Relaxed surfaces of NdFeO3 (Pnma)

Miller indices refer to the conventional cell with roughly a = 5.6 Å, b = 7.8 Å, c = 5.5 Å. A slab's termination, or an adsorbate's site, needn't be the most stable one. Unless it was free, the lattice is the bulk crystal's, which may come from another functional.

A (100) slab with H added as an adsorbate (8 Fe, 1 H, 8 Nd and 24 O atoms, net moment 1 μB), relaxed in r2SCAN with the first 12 atoms held:
41
Lattice="5.446 0 0 0 7.7631 0 0 0 26.2595" pbc="T T F"
O 0.971 4.01 6.758
O 0.971 7.637 6.757
O 3.186 5.823 7.439
Nd 0.156 1.942 7.487
O 2.473 1.942 7.74
Fe 2.585 4.01 7.735
Fe 2.585 7.638 7.735
Nd 0.024 5.823 7.869
O 4.304 0.316 8.778
O 4.305 3.568 8.779
O 1.636 4.252 9.398
O 1.634 7.395 9.397
Nd 2.862 1.945 10.126
O 4.986 5.821 10.349
Fe 5.432 3.909 10.441
Fe 5.429 7.736 10.435
O 0.471 1.943 10.474
Nd 2.678 5.817 10.862
O 3.858 0.36 11.622
O 3.864 3.521 11.64
O 1.151 4.23 12.135
O 1.15 7.42 12.134
Nd 5.398 1.938 12.899
O 3.211 5.819 13.239
Fe 2.735 0.019 13.351
Fe 2.733 3.865 13.365
O 2.245 1.947 13.542
Nd 0.136 5.846 13.555
O 4.378 0.333 14.346
O 4.401 3.522 14.412
O 1.511 4.351 14.958
O 1.521 7.321 15.007
Nd 2.95 1.888 15.909
Fe 0.006 0.231 16.104
Fe 0.046 3.698 16.139
O 0.677 1.974 16.451
Nd 2.683 5.799 16.487
O 3.787 3.809 16.953
O 3.842 7.735 16.997
O 0.748 5.075 17.47
H 0.202 5.096 18.259

A (100) slab with H added as an adsorbate (8 Fe, 1 H, 8 Nd and 24 O atoms, net moment 1 μB), relaxed in r2SCAN with the first 12 atoms held:
41
Lattice="5.446 0 0 0 7.7631 0 0 0 26.2595" pbc="T T F"
O 0.971 4.01 6.758
O 0.971 7.637 6.757
O 3.186 5.823 7.439
Nd 0.156 1.942 7.487
O 2.473 1.942 7.74
Fe 2.585 4.01 7.735
Fe 2.585 7.638 7.735
Nd 0.024 5.823 7.869
O 4.304 0.316 8.778
O 4.305 3.568 8.779
O 1.636 4.252 9.398
O 1.634 7.395 9.397
Nd 2.858 1.945 10.118
O 4.968 5.826 10.335
Fe 5.423 3.921 10.437
Fe 5.426 7.731 10.425
O 0.463 1.946 10.45
Nd 2.66 5.816 10.889
O 3.853 0.339 11.62
O 3.851 3.542 11.626
O 1.141 7.428 12.146
O 1.115 4.252 12.154
Nd 5.386 1.934 12.859
Fe 2.725 0.064 13.336
Fe 2.705 3.844 13.335
O 3.177 5.824 13.358
O 2.22 1.953 13.451
Nd 0.121 5.863 13.603
O 4.351 0.433 14.365
O 4.384 3.453 14.407
O 1.6 4.154 15.049
O 1.583 7.51 15.042
Nd 2.868 1.936 15.869
Fe 5.33 3.865 16.022
O 5.167 5.786 15.959
Fe 5.373 0.04 16.084
Nd 2.893 5.846 16.24
O 0.582 2.047 16.747
O 3.751 0.139 17.052
O 3.753 3.749 17.056
H 0.235 1.993 17.646

A (100) slab with H added as an adsorbate (8 Fe, 1 H, 8 Nd and 24 O atoms, net moment 1 μB), relaxed in r2SCAN with the first 12 atoms held:
41
Lattice="5.446 0 0 0 7.7631 0 0 0 26.2595" pbc="T T F"
O 0.971 4.01 6.758
O 0.971 7.637 6.757
O 3.186 5.823 7.439
Nd 0.156 1.942 7.487
O 2.473 1.942 7.74
Fe 2.585 4.01 7.735
Fe 2.585 7.638 7.735
Nd 0.024 5.823 7.869
O 4.304 0.316 8.778
O 4.305 3.568 8.779
O 1.636 4.252 9.398
O 1.634 7.395 9.397
Nd 2.855 1.933 10.118
O 4.962 5.82 10.318
Fe 5.428 3.914 10.44
Fe 5.43 7.729 10.443
O 0.468 1.945 10.487
Nd 2.665 5.833 10.869
O 3.857 0.342 11.626
O 3.852 3.527 11.619
O 1.121 4.258 12.144
O 1.128 7.405 12.129
Nd 5.372 1.924 12.918
Fe 2.718 0.044 13.316
Fe 2.706 3.84 13.262
O 3.198 5.808 13.328
O 2.229 1.954 13.406
Nd 0.136 5.854 13.648
O 4.308 0.394 14.428
O 4.332 3.52 14.388
O 1.625 7.452 14.922
O 1.555 4.158 14.993
Nd 2.733 1.978 15.814
Fe 5.422 0.11 16.11
Fe 5.303 3.744 16.061
Nd 2.885 5.78 16.091
O 5.208 5.864 16.063
O 0.456 1.944 16.395
O 3.654 3.752 17.003
O 3.47 0.124 17.258
H 3.657 0.292 18.185

A (100) slab (8 Fe, 8 Nd and 24 O atoms), relaxed in r2SCAN with the first 12 atoms held:
40
Lattice="5.446 0 0 0 7.7631 0 0 0 26.2595" pbc="T T F"
O 0.971 4.01 6.758
O 0.971 7.637 6.757
O 3.186 5.823 7.439
Nd 0.156 1.942 7.487
O 2.473 1.942 7.74
Fe 2.585 4.01 7.735
Fe 2.585 7.638 7.735
Nd 0.024 5.823 7.869
O 4.304 0.316 8.778
O 4.305 3.568 8.779
O 1.636 4.252 9.398
O 1.634 7.395 9.397
Nd 2.855 1.942 10.122
O 4.971 5.823 10.322
Fe 5.426 3.917 10.437
Fe 5.426 7.729 10.437
O 0.467 1.942 10.471
Nd 2.669 5.824 10.876
O 3.854 0.349 11.62
O 3.855 3.533 11.621
O 1.132 4.231 12.139
O 1.132 7.414 12.139
Nd 5.391 1.941 12.885
Fe 2.701 0.035 13.324
Fe 2.702 3.846 13.323
O 3.189 5.822 13.29
O 2.246 1.942 13.438
Nd 0.134 5.822 13.638
O 4.357 0.371 14.363
O 4.357 3.513 14.364
O 1.581 4.199 14.981
O 1.58 7.444 14.978
Nd 2.749 1.942 15.892
Fe 5.309 0.126 16.025
Fe 5.31 3.755 16.026
O 5.201 5.823 16.022
O 0.467 1.941 16.319
Nd 2.881 5.822 16.268
O 3.693 0.127 17.001
O 3.694 3.754 17.002
